Relaxed point defects in SrSI (C2/m)

Each is one defect in a periodic cell, named by the atoms that it adds and removes. Nearby atoms may have rearranged, and its site needn't be the most stable one. Unless it was free, the lattice is the bulk crystal's, which may come from another functional.

S in place of one I atom (I15S17Sr16, charge -1), loosely relaxed in r2SCAN+rVV10:
48
Lattice="-4.8637 0 -10.6388 7.7767 -10.3464 0.0532 -7.7767 -10.3464 -0.0532" pbc="T T T"
I -7.05 -10.356 -9.212
I -3.328 -12.918 -9.057
I -3.328 -7.784 -9.06
I -3.449 -18.177 -8.964
I -7.303 -15.43 -9.019
I -7.304 -5.274 -9.02
I -3.451 -2.532 -8.961
I 0.56 -10.351 -8.913
Sr -4.486 -15.518 -7.291
Sr -8.39 -12.729 -7.318
Sr -4.412 -10.354 -7.255
Sr -8.389 -7.976 -7.321
Sr -4.488 -5.191 -7.287
Sr -0.576 -12.993 -7.249
Sr -0.576 -7.713 -7.25
Sr 3.332 -10.356 -6.943
S -5.597 -12.91 -6.16
S -5.601 -7.799 -6.159
S -1.735 -15.604 -6.141
S 2.144 -13.012 -6.057
S -9.486 -10.352 -6.143
S -1.617 -10.353 -6.133
S 2.147 -7.696 -6.061
S -1.733 -5.103 -6.14
S -6.987 -12.898 -4.564
S -6.992 -7.791 -4.563
S -3.139 -15.5 -4.546
S 0.703 -13.031 -4.497
S -3.014 -10.344 -4.533
S 0.707 -7.661 -4.5
S -3.138 -5.19 -4.544
S 4.096 -10.349 -3.962
Sr -8.386 -10.345 -3.492
Sr -0.391 -15.599 -3.404
Sr -4.226 -12.882 -3.427
Sr -0.156 -10.344 -3.385
Sr -4.23 -7.807 -3.428
Sr -0.386 -5.091 -3.407
Sr 3.399 -13.041 -3.199
Sr 3.402 -7.653 -3.202
S 2.629 -10.346 -2.274
I -1.405 -12.957 -1.692
I -5.442 -10.347 -1.715
I -1.408 -7.729 -1.695
I -1.515 -18.085 -1.602
I 2.36 -15.667 -1.555
I 2.366 -5.024 -1.558
I -1.518 -2.611 -1.601

S in place of one I atom (I15S17Sr16, charge +1), loosely relaxed in r2SCAN+rVV10:
48
Lattice="-4.8637 0 -10.6388 7.7767 -10.3464 0.0532 -7.7767 -10.3464 -0.0532" pbc="T T T"
I -3.412 -12.875 -9.059
I -7.326 -15.48 -9.044
I -7.315 -10.331 -8.989
I 0.421 -10.321 -8.987
I -3.408 -7.799 -9.036
I -7.32 -5.23 -9.031
I -3.468 -18.177 -8.908
I -3.506 -2.524 -8.924
Sr -4.519 -15.471 -7.306
Sr -0.631 -12.957 -7.269
Sr -8.443 -12.902 -7.284
Sr -4.536 -10.347 -7.257
Sr -8.395 -7.762 -7.252
Sr -4.52 -5.2 -7.276
Sr -0.63 -7.722 -7.234
Sr 3.069 -10.346 -7.079
S -9.673 -10.342 -6.189
S -1.731 -15.517 -6.135
S -5.682 -12.899 -6.082
S -1.734 -10.343 -6.149
S -5.636 -7.786 -6.074
S -1.734 -5.163 -6.094
S 2.088 -13.009 -6.024
S 2.123 -7.661 -6.033
S -3.119 -15.393 -4.548
S -7.074 -12.839 -4.486
S -3.114 -10.335 -4.534
S -7.04 -7.828 -4.487
S -3.134 -5.23 -4.512
S 0.668 -13.003 -4.447
S 0.748 -7.72 -4.419
S 5.122 -10.968 -4.253
S 3.191 -10.253 -3.863
Sr -0.382 -10.364 -3.464
Sr -4.241 -12.882 -3.38
Sr -4.214 -7.775 -3.365
Sr -0.399 -15.566 -3.336
Sr 3.378 -13.198 -3.258
Sr 3.454 -7.402 -3.267
Sr -0.408 -5.109 -3.313
Sr -7.881 -10.33 -3.006
I -1.591 -18.114 -1.604
I -1.422 -12.894 -1.614
I -1.39 -7.804 -1.617
I 2.331 -15.685 -1.482
I -5.104 -10.332 -1.49
I 2.336 -4.984 -1.487
I -1.585 -2.602 -1.512

S in place of one I atom (I15S17Sr16, atomic moments summing to 0.6 μB), loosely relaxed in r2SCAN+rVV10:
48
Lattice="-4.8637 0 -10.6388 7.7767 -10.3464 0.0532 -7.7767 -10.3464 -0.0532" pbc="T T T"
I -3.348 -12.916 -9.062
I -7.19 -10.359 -9.11
I -3.352 -7.785 -9.055
I -3.424 -18.145 -8.993
I -7.309 -15.441 -8.999
I 0.487 -10.355 -8.982
I -7.303 -5.263 -9.005
I -3.422 -2.577 -8.994
Sr -4.49 -15.514 -7.29
Sr -0.582 -12.98 -7.257
Sr -8.424 -12.795 -7.258
Sr -4.455 -10.355 -7.268
Sr -8.423 -7.917 -7.267
Sr -0.581 -7.732 -7.253
Sr -4.495 -5.195 -7.277
Sr 3.286 -10.364 -7.185
S -1.723 -15.571 -6.14
S -5.615 -12.919 -6.145
S -1.662 -10.355 -6.142
S -5.62 -7.792 -6.144
S 2.196 -7.765 -6.057
S -1.727 -5.139 -6.126
S 2.18 -12.95 -6.05
S -9.634 -10.354 -6.045
S -3.124 -15.468 -4.549
S 0.731 -12.991 -4.503
S -7.005 -12.898 -4.548
S -3.061 -10.341 -4.546
S -7.01 -7.789 -4.548
S 0.751 -7.701 -4.51
S -3.13 -5.213 -4.535
S 4.298 -10.352 -3.91
Sr -0.377 -15.565 -3.386
Sr -4.231 -12.887 -3.412
Sr -8.228 -10.342 -3.404
Sr -0.276 -10.343 -3.421
Sr -4.235 -7.795 -3.41
Sr -0.373 -5.125 -3.385
Sr 3.47 -7.592 -3.256
Sr 3.446 -13.092 -3.241
S 2.638 -10.33 -2.474
I -1.407 -12.926 -1.67
I -5.376 -10.344 -1.667
I -1.407 -7.767 -1.67
I -1.502 -18.075 -1.6
I 2.372 -15.64 -1.553
I 2.383 -5.051 -1.555
I -1.505 -2.609 -1.6
